Relaxed point defects in InAl6Cu7O14 (P63/m)

Each is one defect in a periodic cell, named by the atoms that it adds and removes. Nearby atoms may have rearranged, and its site needn't be the most stable one. Unless it was free, the lattice is the bulk crystal's, which may come from another functional.

O in place of one Al atom (Al35Cu42In6O85, charge -3, atomic moments summing to 2 μB), loosely relaxed in r2SCAN:
168
Lattice="0 0 11.3358 11.5668 6.6781 0 0 13.3562 0" pbc="T T T"
Al 4.433 3.779 0.025
Al 1.567 4.661 0.014
Al 6.636 5.721 0.015
In 3.829 6.692 0.014
Al 1.03 7.648 0.012
Al 6.053 8.655 0.007
Al 0.547 10.529 0.047
Al 5.465 11.422 -0.001
Al 2.777 12.446 0.048
Al 4.943 14.32 0.019
Al 9.951 15.324 0.023
Al 7.156 16.27 0.024
Al 9.335 18.134 0.046
Al 2.248 1.978 0.055
Al 8.706 7.669 0.061
O 2.84 3.541 1.01
O 7.704 4.452 0.984
O 0.069 4.62 1.026
O 5.089 5.274 1.012
O 9.7 6.332 1.049
O 2.031 6.377 0.995
O 7.048 7.303 0.975
O 4.423 8.477 0.991
O 1.634 9.248 0.979
O 6.545 10.211 0.96
O 3.832 11.157 0.956
O 8.934 11.948 1.014
O 1.194 12.007 1.018
O 5.909 13.006 0.989
O 3.393 14 0.992
O 10.995 14.052 0.967
O 8.317 15.124 1
O 5.546 15.891 0.992
O 10.465 16.875 1.002
O 9.057 9.142 1.06
O 0.878 1.614 1.173
Cu 0.019 4.459 2.833
Cu 2.01 6.336 2.83
Cu 7.134 7.327 2.837
Cu 4.44 8.472 2.831
Cu 9.265 9.219 2.836
Cu 1.638 9.255 2.839
Cu 6.602 10.199 2.814
Cu 3.831 11.161 2.837
Cu 8.938 11.958 2.838
Cu 5.904 13.015 2.828
Cu 3.339 14.03 2.84
Cu 11.008 14.012 2.824
Cu 8.315 15.12 2.841
Cu 0.678 1.639 2.941
Cu 2.776 3.513 2.859
Cu 7.722 4.477 2.86
Cu 5.091 5.277 2.852
Cu 9.813 6.353 2.894
Cu 1.144 12.088 2.875
Cu 5.523 15.903 2.855
Cu 10.467 16.862 2.852
O 2.776 3.522 4.729
O 0.008 4.454 4.731
O 7.719 4.475 4.747
O 5.098 5.277 4.699
O 2.012 6.332 4.683
O 7.146 7.334 4.711
O 4.457 8.475 4.68
O 1.65 9.228 4.709
O 9.344 9.24 4.689
O 6.614 10.209 4.694
O 3.844 11.154 4.729
O 8.941 11.971 4.682
O 5.881 13.016 4.679
O 3.324 14.034 4.699
O 10.998 14.015 4.702
O 8.316 15.147 4.69
O 5.522 15.904 4.725
O 10.475 16.857 4.705
O 0.59 1.726 4.786
O 9.791 6.34 4.76
O 1.188 12.012 4.75
Al 8.77 7.668 5.648
Al 2.239 1.964 5.676
Al 4.433 3.788 5.688
Al 1.62 4.738 5.69
Al 6.669 5.74 5.696
In 3.85 6.694 5.656
Al 1.046 7.649 5.667
Al 6.085 8.652 5.66
Al 3.276 9.611 5.682
Al 10.99 9.6 5.665
Al 0.563 10.467 5.659
Al 8.283 10.467 5.657
Al 5.479 11.427 5.67
Al 2.807 12.43 5.66
Al 10.519 12.407 5.669
In 7.715 13.37 5.676
Al 4.913 14.334 5.677
Al 9.947 15.317 5.675
Al 7.145 16.284 5.691
Al 9.342 18.1 5.679
In 0.008 0.026 6.067
O 3.882 2.257 6.635
O 0.568 6.046 6.639
O 0.005 8.899 6.624
O 7.684 8.931 6.607
O 4.93 9.87 6.634
O 9.912 10.866 6.622
O 4.453 12.717 6.643
O 1.088 3.199 6.664
O 6.067 4.176 6.659
O 3.255 4.931 6.673
O 8.275 6.052 6.663
O 5.685 7.063 6.659
O 2.623 8.107 6.658
O 10.234 8.219 6.672
O 2.204 10.852 6.652
O 7.103 11.597 6.658
O 9.553 13.733 6.667
O 1.994 13.759 6.682
O 6.485 14.783 6.674
O 8.782 16.526 6.656
O 10.916 18.146 6.689
O 0.013 0.043 8.361
Cu 3.866 2.249 8.535
Cu 1.173 3.211 8.538
Cu 6.065 4.163 8.531
Cu 3.266 4.936 8.528
Cu 0.562 6.036 8.51
Cu 8.217 6.036 8.539
Cu 5.653 7.052 8.505
Cu 2.616 8.105 8.507
Cu 10.224 8.117 8.53
Cu 7.679 8.916 8.5
Cu 4.914 9.877 8.505
Cu 2.219 10.833 8.526
Cu 9.867 10.869 8.486
Cu 7.085 11.595 8.505
Cu 4.414 12.727 8.517
Cu 9.558 13.738 8.516
Cu 1.921 13.768 8.543
Cu 6.497 14.782 8.519
Cu 11.559 15.621 8.522
Cu 8.818 16.563 8.531
Cu 10.929 18.248 8.562
O 1.322 3.163 10.337
O 5.651 7.045 10.339
O 10.086 7.985 10.301
O 2.599 8.126 10.342
O 9.725 11.03 10.268
O 7.043 11.59 10.335
O 9.57 13.781 10.347
O 6.066 4.155 10.391
O 3.292 4.932 10.363
O 0.577 6.049 10.358
O 8.217 6.001 10.404
O 7.612 8.916 10.366
O -0.001 8.959 10.4
O 4.88 9.865 10.361
O 2.181 10.877 10.387
O 4.431 12.719 10.373
O 1.906 13.743 10.388
O 6.514 14.776 10.353
O 3.927 15.586 10.415
O 8.797 16.555 10.393
O 10.938 18.308 10.419
In 11.521 6.923 11.283
Al 3.247 9.618 11.335
Al 8.352 10.414 11.32
Al 10.534 12.29 11.331
In 7.751 13.324 11.3

O in place of one Al atom (Al35Cu42In6O85, charge -2, atomic moments summing to 3.1 μB), loosely relaxed in r2SCAN:
168
Lattice="0 0 11.3358 11.5668 6.6781 0 0 13.3562 0" pbc="T T T"
Al 4.436 3.778 0.025
Al 1.569 4.663 0.013
Al 6.637 5.721 0.016
In 3.832 6.69 0.013
Al 1.031 7.648 0.011
Al 6.054 8.654 0.008
Al 3.249 9.618 0.001
Al 0.549 10.527 0.048
Al 5.467 11.422 0
Al 2.779 12.446 0.048
Al 4.944 14.32 0.019
Al 9.952 15.323 0.023
Al 7.157 16.269 0.024
Al 9.335 18.132 0.048
Al 2.249 1.976 0.053
Al 8.706 7.67 0.058
O 2.839 3.539 1.01
O 7.704 4.452 0.986
O 0.069 4.616 1.028
O 5.089 5.273 1.013
O 9.703 6.333 1.048
O 2.032 6.372 0.996
O 7.051 7.303 0.977
O 4.425 8.475 0.993
O 1.635 9.246 0.981
O 6.55 10.21 0.962
O 3.833 11.157 0.957
O 8.935 11.946 1.016
O 1.193 12.01 1.018
O 5.909 13.006 0.99
O 3.391 14.003 0.993
O 10.997 14.05 0.969
O 8.319 15.125 1.002
O 5.545 15.891 0.993
O 10.467 16.876 1.002
O 9.066 9.141 1.062
O 0.876 1.62 1.176
Cu 0.02 4.474 2.831
Cu 2.007 6.338 2.829
Cu 7.134 7.326 2.836
Cu 4.442 8.472 2.831
Cu 9.245 9.218 2.836
Cu 1.637 9.254 2.84
Cu 6.6 10.201 2.814
Cu 3.832 11.161 2.838
Cu 8.937 11.956 2.837
Cu 5.9 13.016 2.829
Cu 3.342 14.028 2.841
Cu 11.006 14.016 2.825
Cu 8.315 15.122 2.841
Cu 0.693 1.64 2.942
Cu 2.78 3.512 2.859
Cu 7.721 4.475 2.861
Cu 5.091 5.277 2.852
Cu 9.809 6.349 2.892
Cu 1.148 12.081 2.873
Cu 5.524 15.902 2.854
Cu 10.465 16.861 2.852
O 2.773 3.523 4.727
O 0.008 4.454 4.724
O 7.719 4.475 4.748
O 5.095 5.278 4.699
O 2.01 6.331 4.68
O 7.144 7.335 4.707
O 4.456 8.474 4.678
O 1.647 9.229 4.708
O 9.343 9.238 4.685
O 6.614 10.209 4.691
O 3.842 11.153 4.728
O 1.187 12.014 4.744
O 8.94 11.971 4.679
O 5.878 13.016 4.678
O 3.32 14.034 4.7
O 10.998 14.014 4.702
O 8.315 15.148 4.689
O 5.519 15.904 4.723
O 10.475 16.859 4.705
O 0.59 1.731 4.784
O 9.789 6.344 4.756
Al 8.765 7.667 5.649
Al 2.242 1.964 5.678
Al 4.433 3.787 5.688
Al 1.618 4.739 5.69
Al 6.667 5.74 5.695
In 3.847 6.695 5.658
Al 1.046 7.649 5.668
Al 6.084 8.653 5.66
Al 3.275 9.611 5.682
Al 10.987 9.605 5.666
Al 0.563 10.47 5.66
Al 8.28 10.468 5.658
Al 5.477 11.427 5.67
Al 2.805 12.427 5.66
Al 10.517 12.408 5.67
In 7.712 13.371 5.677
Al 4.913 14.334 5.677
Al 9.944 15.317 5.676
Al 7.144 16.283 5.692
Al 9.341 18.101 5.678
In 0.009 0.019 6.056
O 3.88 2.256 6.638
O 0.567 6.044 6.64
O 0.005 8.902 6.624
O 7.683 8.932 6.609
O 4.929 9.87 6.635
O 9.91 10.866 6.623
O 4.448 12.718 6.644
O 1.085 3.196 6.664
O 6.067 4.177 6.661
O 3.252 4.928 6.676
O 8.276 6.053 6.664
O 5.685 7.063 6.66
O 2.621 8.108 6.661
O 10.235 8.217 6.67
O 2.204 10.852 6.654
O 7.101 11.597 6.659
O 9.553 13.733 6.667
O 1.99 13.759 6.685
O 6.484 14.784 6.676
O 8.783 16.529 6.657
O 10.915 18.148 6.694
O 0.011 0.042 8.356
Cu 3.869 2.246 8.536
Cu 1.18 3.213 8.537
Cu 6.069 4.164 8.531
Cu 3.263 4.925 8.527
Cu 0.559 6.035 8.511
Cu 8.217 6.036 8.54
Cu 5.658 7.054 8.505
Cu 2.614 8.107 8.508
Cu 10.223 8.116 8.532
Cu 7.682 8.918 8.501
Cu 4.916 9.878 8.505
Cu 2.221 10.831 8.527
Cu 9.866 10.871 8.486
Cu 7.085 11.595 8.506
Cu 4.414 12.727 8.517
Cu 9.557 13.738 8.516
Cu 1.918 13.762 8.545
Cu 6.498 14.781 8.52
Cu 11.557 15.619 8.521
Cu 8.819 16.563 8.531
Cu 10.93 18.252 8.565
O 1.319 3.162 10.335
O 5.655 7.044 10.338
O 10.091 7.994 10.303
O 2.6 8.125 10.343
O 9.727 11.028 10.267
O 7.045 11.588 10.336
O 9.572 13.78 10.347
O 6.068 4.155 10.389
O 3.291 4.93 10.36
O 0.578 6.046 10.359
O 8.222 6.004 10.404
O 7.615 8.916 10.366
O 0 8.959 10.399
O 4.882 9.864 10.362
O 2.182 10.877 10.388
O 4.43 12.72 10.372
O 1.904 13.743 10.384
O 6.514 14.776 10.353
O 3.924 15.585 10.415
O 8.8 16.555 10.391
O 10.939 18.308 10.418
In 11.523 6.927 11.283
Al 8.354 10.414 11.318
Al 10.532 12.291 11.328
In 7.752 13.324 11.301

O in place of one Al atom (Al35Cu42In6O85, charge -4, atomic moments summing to 1 μB), loosely relaxed in r2SCAN:
168
Lattice="0 0 11.3358 11.5668 6.6781 0 0 13.3562 0" pbc="T T T"
Al 4.433 3.773 0.026
Al 1.564 4.654 0.012
Al 6.635 5.718 0.016
In 3.826 6.687 0.01
Al 1.025 7.648 0.013
Al 6.048 8.654 0.008
Al 3.243 9.617 0
Al 0.544 10.53 0.049
Al 5.464 11.421 0
Al 4.945 14.316 0.018
Al 9.951 15.325 0.024
Al 7.161 16.268 0.024
Al 9.34 18.135 0.047
Al 2.246 1.965 0.055
Al 8.703 7.668 0.066
Al 2.778 12.443 0.054
O 2.837 3.533 1.012
O 7.702 4.452 0.989
O 0.067 4.615 1.026
O 5.085 5.271 1.014
O 9.705 6.337 1.048
O 2.03 6.373 0.997
O 7.043 7.301 0.977
O 4.42 8.471 0.993
O 1.636 9.244 0.985
O 6.537 10.211 0.962
O 3.833 11.153 0.96
O 8.931 11.946 1.014
O 1.196 12.005 1.02
O 5.916 13.005 0.992
O 3.402 13.999 0.998
O 10.993 14.044 0.973
O 8.316 15.118 1.006
O 5.549 15.89 0.995
O 10.462 16.868 1.01
O 9.045 9.145 1.062
O 0.871 1.591 1.166
Cu 0.018 4.452 2.832
Cu 2.01 6.334 2.832
Cu 7.132 7.324 2.836
Cu 4.438 8.468 2.832
Cu 9.257 9.225 2.832
Cu 1.64 9.256 2.842
Cu 6.597 10.202 2.813
Cu 3.831 11.159 2.838
Cu 8.933 11.961 2.837
Cu 5.918 13.017 2.829
Cu 3.348 14.029 2.839
Cu 11.007 14.008 2.827
Cu 8.314 15.113 2.844
Cu 0.668 1.613 2.938
Cu 2.772 3.508 2.86
Cu 7.726 4.478 2.862
Cu 5.09 5.276 2.854
Cu 9.83 6.359 2.892
Cu 1.138 12.094 2.875
Cu 5.528 15.901 2.855
Cu 10.464 16.858 2.852
O 2.776 3.52 4.727
O 0.008 4.452 4.728
O 7.721 4.477 4.746
O 5.096 5.278 4.701
O 2.013 6.33 4.685
O 7.141 7.334 4.707
O 4.455 8.472 4.68
O 1.652 9.229 4.708
O 9.336 9.25 4.678
O 6.609 10.211 4.69
O 3.847 11.151 4.725
O 1.188 12.02 4.748
O 8.939 11.976 4.68
O 5.89 13.017 4.676
O 3.336 14.036 4.69
O 11 14.01 4.701
O 8.316 15.142 4.691
O 5.528 15.906 4.723
O 10.475 16.854 4.699
O 0.589 1.719 4.788
O 9.796 6.347 4.758
Al 8.768 7.668 5.64
Al 2.241 1.957 5.675
Al 4.435 3.784 5.688
Al 1.618 4.732 5.692
Al 6.672 5.74 5.697
In 3.848 6.695 5.665
Al 1.045 7.652 5.669
Al 6.083 8.653 5.659
Al 3.273 9.612 5.684
Al 10.986 9.597 5.661
Al 0.561 10.478 5.659
Al 8.281 10.468 5.656
Al 5.481 11.428 5.669
Al 2.807 12.428 5.654
Al 10.519 12.406 5.668
In 7.717 13.369 5.687
Al 4.916 14.332 5.677
Al 9.949 15.321 5.677
Al 7.152 16.286 5.693
Al 9.352 18.107 5.681
In 0.009 0.036 6.133
O 3.888 2.258 6.629
O 0.569 6.043 6.636
O 0.008 8.899 6.613
O 7.674 8.935 6.597
O 4.928 9.869 6.632
O 2.208 10.851 6.648
O 9.91 10.871 6.618
O 4.464 12.714 6.633
O 8.783 16.527 6.645
O 1.087 3.194 6.659
O 6.069 4.178 6.657
O 3.255 4.928 6.672
O 8.273 6.054 6.657
O 5.685 7.062 6.658
O 2.622 8.107 6.659
O 10.206 8.235 6.656
O 7.104 11.595 6.657
O 9.558 13.734 6.665
O 2.022 13.752 6.669
O 6.487 14.785 6.673
O 10.919 18.146 6.681
O 0.03 0.172 8.346
Cu 3.869 2.234 8.535
Cu 1.171 3.192 8.538
Cu 6.073 4.162 8.531
Cu 3.256 4.917 8.529
Cu 0.562 6.035 8.511
Cu 8.24 6.039 8.54
Cu 5.662 7.051 8.506
Cu 2.598 8.115 8.509
Cu 10.174 8.14 8.519
Cu 7.674 8.915 8.498
Cu 4.912 9.88 8.505
Cu 2.199 10.848 8.528
Cu 9.862 10.873 8.484
Cu 7.081 11.591 8.506
Cu 4.408 12.728 8.516
Cu 1.964 13.744 8.54
Cu 9.571 13.752 8.517
Cu 6.499 14.786 8.521
Cu 11.544 15.668 8.522
Cu 8.848 16.577 8.531
Cu 10.936 18.247 8.566
O 1.323 3.155 10.341
O 5.648 7.041 10.342
O 10.058 7.998 10.299
O 2.597 8.123 10.347
O 9.721 11.033 10.27
O 7.043 11.587 10.339
O 6.065 4.153 10.395
O 3.289 4.926 10.366
O 0.578 6.044 10.361
O 8.213 5.998 10.41
O 7.598 8.918 10.37
O 0.001 8.952 10.415
O 4.875 9.862 10.365
O 2.183 10.872 10.394
O 4.44 12.714 10.382
O 1.927 13.733 10.392
O 9.573 13.779 10.351
O 6.514 14.775 10.357
O 3.93 15.584 10.42
O 8.793 16.551 10.406
O 10.939 18.305 10.433
In 11.522 6.929 11.216
Al 8.349 10.411 11.314
Al 10.533 12.289 11.331
In 7.753 13.325 11.294

O in place of one In atom (Al36Cu42In5O85, charge +1), loosely relaxed in r2SCAN:
168
Lattice="0 0 11.3358 11.5668 6.6781 0 0 13.3562 0" pbc="T T T"
Al 2.128 1.876 0.039
Al 4.405 3.744 0.012
Al 1.609 4.708 0.005
In 3.86 6.662 0.013
O 11.559 6.679 0.005
Al 1.056 7.639 0.014
Al 3.288 9.578 0.021
Al 5.456 11.412 0.001
Al 4.873 14.308 0.019
Al 0.586 10.516 0.052
Al 2.703 12.384 0.085
O 7.767 4.495 0.924
O 9.897 6.387 0.903
O 7.203 7.321 0.936
O 9.355 9.217 0.936
O 11.549 11.119 0.932
O 0.543 1.775 1.031
O 2.745 3.484 0.987
O 5.105 5.252 0.99
O 2.013 6.297 1.005
O 4.491 8.429 1.006
O 1.671 9.145 0.993
O 6.635 10.195 0.961
O 3.886 11.108 0.978
O 8.93 11.964 0.983
O 5.869 13.007 0.999
O 3.251 13.995 1.005
O 10.99 14.004 0.968
O 8.322 15.152 0.975
O 5.506 15.883 0.972
O 10.49 16.885 0.964
O 1.334 11.782 1.143
Cu 9.875 6.363 2.737
Cu 0.59 1.818 2.822
Cu 2.746 3.48 2.849
Cu 7.744 4.489 2.804
Cu 5.093 5.268 2.827
Cu 2.023 6.305 2.843
Cu 7.194 7.315 2.799
Cu 4.475 8.44 2.843
Cu 9.351 9.221 2.794
Cu 6.625 10.187 2.819
Cu 11.555 11.113 2.811
Cu 8.928 11.956 2.816
Cu 5.86 13.002 2.841
Cu 11.003 14.012 2.826
Cu 8.32 15.143 2.814
Cu 5.494 15.887 2.836
Cu 10.477 16.869 2.824
Cu 1.657 9.189 2.852
Cu 3.862 11.115 2.858
Cu 1.299 11.837 2.91
Cu 3.274 14.007 2.867
O 9.746 6.317 4.603
O 0.618 1.773 4.671
O 2.772 3.502 4.716
O 0.004 4.456 4.704
O 7.713 4.454 4.69
O 5.085 5.264 4.671
O 2.02 6.317 4.686
O 7.143 7.325 4.666
O 4.46 8.453 4.684
O 1.655 9.202 4.721
O 9.359 9.212 4.656
O 6.62 10.192 4.686
O 3.848 11.134 4.749
O 1.243 11.939 4.733
O 8.94 11.952 4.657
O 5.853 12.997 4.684
O 3.267 13.998 4.739
O 11.003 14.009 4.693
O 8.316 15.133 4.658
O 5.497 15.876 4.704
O 10.496 16.865 4.693
Al 6.667 5.72 5.649
Al 8.765 7.638 5.604
Al 10.992 9.594 5.642
Al 8.28 10.45 5.64
Al 9.339 18.091 5.635
In 0 0.001 5.669
Al 2.227 1.946 5.701
Al 4.427 3.769 5.672
Al 1.622 4.728 5.677
In 3.86 6.677 5.676
Al 1.052 7.637 5.676
Al 6.093 8.63 5.652
Al 3.286 9.586 5.696
Al 0.573 10.445 5.693
Al 5.474 11.406 5.683
Al 2.801 12.398 5.732
Al 10.514 12.401 5.658
In 7.706 13.36 5.655
Al 4.898 14.317 5.684
Al 9.943 15.311 5.655
Al 7.14 16.27 5.659
O 3.855 2.23 6.641
O 1.07 3.174 6.641
O 6.069 4.162 6.627
O 0.562 6.03 6.638
O 8.297 6.039 6.596
O 5.713 7.039 6.649
O 10.322 8.098 6.605
O 7.718 8.902 6.588
O 4.946 9.843 6.649
O 9.911 10.837 6.615
O 9.545 13.722 6.647
O 11.562 15.582 6.63
O 8.794 16.536 6.617
O 3.25 4.905 6.674
O 2.626 8.084 6.678
O 2.207 10.824 6.68
O 7.107 11.584 6.651
O 4.425 12.711 6.67
O 1.819 13.719 6.733
O 6.482 14.774 6.659
O 10.947 18.264 6.665
Cu 10.266 8.204 8.427
Cu 1.087 3.169 8.51
Cu 6.074 4.153 8.493
Cu 3.246 4.898 8.517
Cu 0.562 6.026 8.505
Cu 8.291 6.031 8.468
Cu 5.707 7.036 8.491
Cu 2.64 8.083 8.519
Cu 0.01 8.926 8.524
Cu 7.704 8.926 8.479
Cu 4.941 9.847 8.517
Cu 2.216 10.817 8.542
Cu 9.91 10.849 8.483
Cu 7.091 11.596 8.491
Cu 4.374 12.719 8.536
Cu 9.545 13.733 8.489
Cu 6.476 14.768 8.502
Cu 3.822 15.55 8.528
Cu 8.822 16.56 8.484
Cu 10.976 18.222 8.513
Cu 1.689 13.672 8.597
O 10.233 8.255 10.192
O 8.317 6.043 10.33
O 5.698 7.032 10.333
O 9.895 10.892 10.341
O 7.075 11.606 10.327
O 9.554 13.741 10.328
O 6.464 14.785 10.338
O 8.82 16.555 10.345
O 11.022 18.264 10.304
O 1.075 3.154 10.371
O 6.062 4.157 10.358
O 3.243 4.886 10.355
O 0.574 6.034 10.362
O 2.636 8.076 10.352
O 0.02 8.919 10.402
O 7.68 8.93 10.358
O 4.932 9.842 10.374
O 2.211 10.82 10.4
O 4.364 12.715 10.397
O 1.669 13.649 10.431
O 3.799 15.543 10.408
Al 6.694 5.73 11.313
Al 8.862 7.656 11.25
Al 6.11 8.625 11.334
Al 10.979 9.523 11.284
Al 8.279 10.461 11.314
Al 10.511 12.398 11.319
In 7.704 13.374 11.318
Al 9.957 15.333 11.326
Al 7.16 16.294 11.318
Al 9.438 18.159 11.293

O in place of one In atom (Al36Cu42In5O85, charge -1), loosely relaxed in r2SCAN:
168
Lattice="0 0 11.3358 11.5668 6.6781 0 0 13.3562 0" pbc="T T T"
O 3.861 11.131 0.934
O 11.565 11.13 0.939
O 7.709 17.8 0.939
O 0.64 1.839 0.992
O 2.782 3.517 0.963
O 5.089 5.263 0.985
O 2.014 6.318 0.988
O 9.652 6.301 0.989
O 7.13 7.327 0.961
O 4.465 8.453 0.983
O 1.653 9.189 0.959
O 9.368 9.196 0.956
O 6.631 10.189 0.959
O 1.278 11.885 0.986
O 8.94 11.943 0.986
O 5.876 12.998 0.984
O 3.285 14 0.954
O 10.995 14.003 0.957
O 8.321 15.125 0.985
O 5.51 15.875 0.959
O 10.484 16.868 0.955
Cu 0.635 1.796 2.781
Cu 2.753 3.486 2.811
Cu 7.729 4.462 2.808
Cu 5.08 5.267 2.818
Cu 2.015 6.329 2.819
Cu 9.714 6.317 2.778
Cu 7.169 7.319 2.809
Cu 4.465 8.45 2.816
Cu 1.636 9.232 2.808
Cu 9.327 9.244 2.808
Cu 6.629 10.182 2.814
Cu 3.836 11.142 2.805
Cu 11.561 11.115 2.809
Cu 1.23 11.945 2.772
Cu 8.937 11.952 2.822
Cu 5.882 12.999 2.82
Cu 3.342 14.013 2.806
Cu 11.002 14.01 2.815
Cu 8.318 15.119 2.822
Cu 5.504 15.883 2.815
Cu 10.464 16.815 2.807
O 11.558 6.705 2.984
O 0.653 1.904 4.637
O 9.599 6.294 4.639
O 1.313 11.853 4.633
O 2.786 3.523 4.682
O 5.086 5.269 4.661
O 2.014 6.322 4.662
O 7.124 7.335 4.68
O 4.461 8.454 4.66
O 1.651 9.188 4.68
O 9.36 9.208 4.679
O 6.63 10.188 4.685
O 3.871 11.13 4.701
O 11.561 11.154 4.703
O 8.941 11.953 4.67
O 5.876 12.999 4.668
O 3.291 14.01 4.676
O 10.996 14.012 4.687
O 8.314 15.13 4.671
O 5.503 15.88 4.686
O 10.48 16.865 4.679
O 7.695 17.798 4.702
In 0 0.009 5.341
Al 2.229 1.954 5.666
Al 4.426 3.769 5.654
Al 1.621 4.734 5.656
Al 6.659 5.722 5.655
In 3.853 6.684 5.663
Al 1.047 7.646 5.653
Al 8.76 7.637 5.664
Al 6.09 8.633 5.652
Al 3.283 9.591 5.653
Al 10.998 9.593 5.673
Al 8.285 10.45 5.652
Al 0.573 10.456 5.662
Al 5.478 11.409 5.661
Al 2.8 12.399 5.668
Al 10.516 12.404 5.663
In 7.71 13.358 5.677
Al 4.901 14.317 5.651
Al 9.943 15.315 5.652
Al 7.134 16.269 5.662
Al 9.329 18.093 5.673
O 3.847 2.223 6.605
O 1.086 3.191 6.632
O 6.053 4.158 6.625
O 3.248 4.907 6.648
O 0.568 6.04 6.626
O 8.26 6.031 6.631
O 5.694 7.045 6.647
O 10.375 8.049 6.586
O 2.619 8.096 6.648
O 7.719 8.905 6.603
O 4.94 9.85 6.622
O 2.215 10.826 6.627
O 9.916 10.83 6.627
O 4.415 12.714 6.623
O 1.777 13.708 6.587
O 11.562 15.597 6.605
O 8.797 16.536 6.626
O 10.977 18.325 6.586
O 7.102 11.581 6.651
O 9.554 13.723 6.653
O 6.473 14.776 6.651
Cu 1.09 3.193 8.491
Cu 6.062 4.149 8.497
Cu 3.242 4.906 8.494
Cu 0.56 6.031 8.498
Cu 8.254 6.033 8.49
Cu 5.701 7.039 8.494
Cu 10.406 8.006 8.462
Cu 2.624 8.099 8.493
Cu 7.747 8.899 8.5
Cu 4.944 9.855 8.494
Cu 2.217 10.815 8.489
Cu 9.92 10.793 8.5
Cu 7.104 11.58 8.498
Cu 4.391 12.723 8.497
Cu 1.727 13.693 8.46
Cu 9.557 13.72 8.499
Cu 6.474 14.77 8.498
Cu 3.829 15.555 8.502
Cu 11.553 15.621 8.501
Cu 8.826 16.554 8.499
Cu 10.996 18.367 8.46
O 1.089 3.18 10.339
O 3.248 4.907 10.333
O 8.271 6.029 10.336
O 5.695 7.034 10.334
O 2.628 8.09 10.329
O 10.315 8.12 10.26
O 2.21 10.824 10.336
O 7.105 11.578 10.336
O 1.882 13.719 10.257
O 9.557 13.715 10.337
O 6.478 14.77 10.336
O 10.943 18.222 10.258
O 3.85 2.227 10.381
O 6.053 4.157 10.359
O 0.574 6.033 10.358
O 0.006 8.903 10.379
O 7.715 8.896 10.38
O 4.941 9.84 10.357
O 9.92 10.837 10.358
O 4.431 12.701 10.355
O 8.787 16.524 10.356
Al 2.136 1.843 11.287
Al 4.411 3.751 11.332
Al 1.618 4.702 11.334
Al 6.69 5.724 11.332
In 3.849 6.679 11.327
Al 8.902 7.601 11.289
Al 1.049 7.658 11.331
Al 6.114 8.622 11.33
Al 11.02 9.446 11.292
Al 3.265 9.605 11.33
Al 8.304 10.427 11.322
Al 0.532 10.582 11.288
Al 5.459 11.411 11.317
Al 2.677 12.445 11.288
Al 10.523 12.373 11.321
In 7.712 13.352 11.32
Al 4.882 14.306 11.321
Al 9.951 15.332 11.322
Al 7.155 16.279 11.319
Al 9.441 18.17 11.288
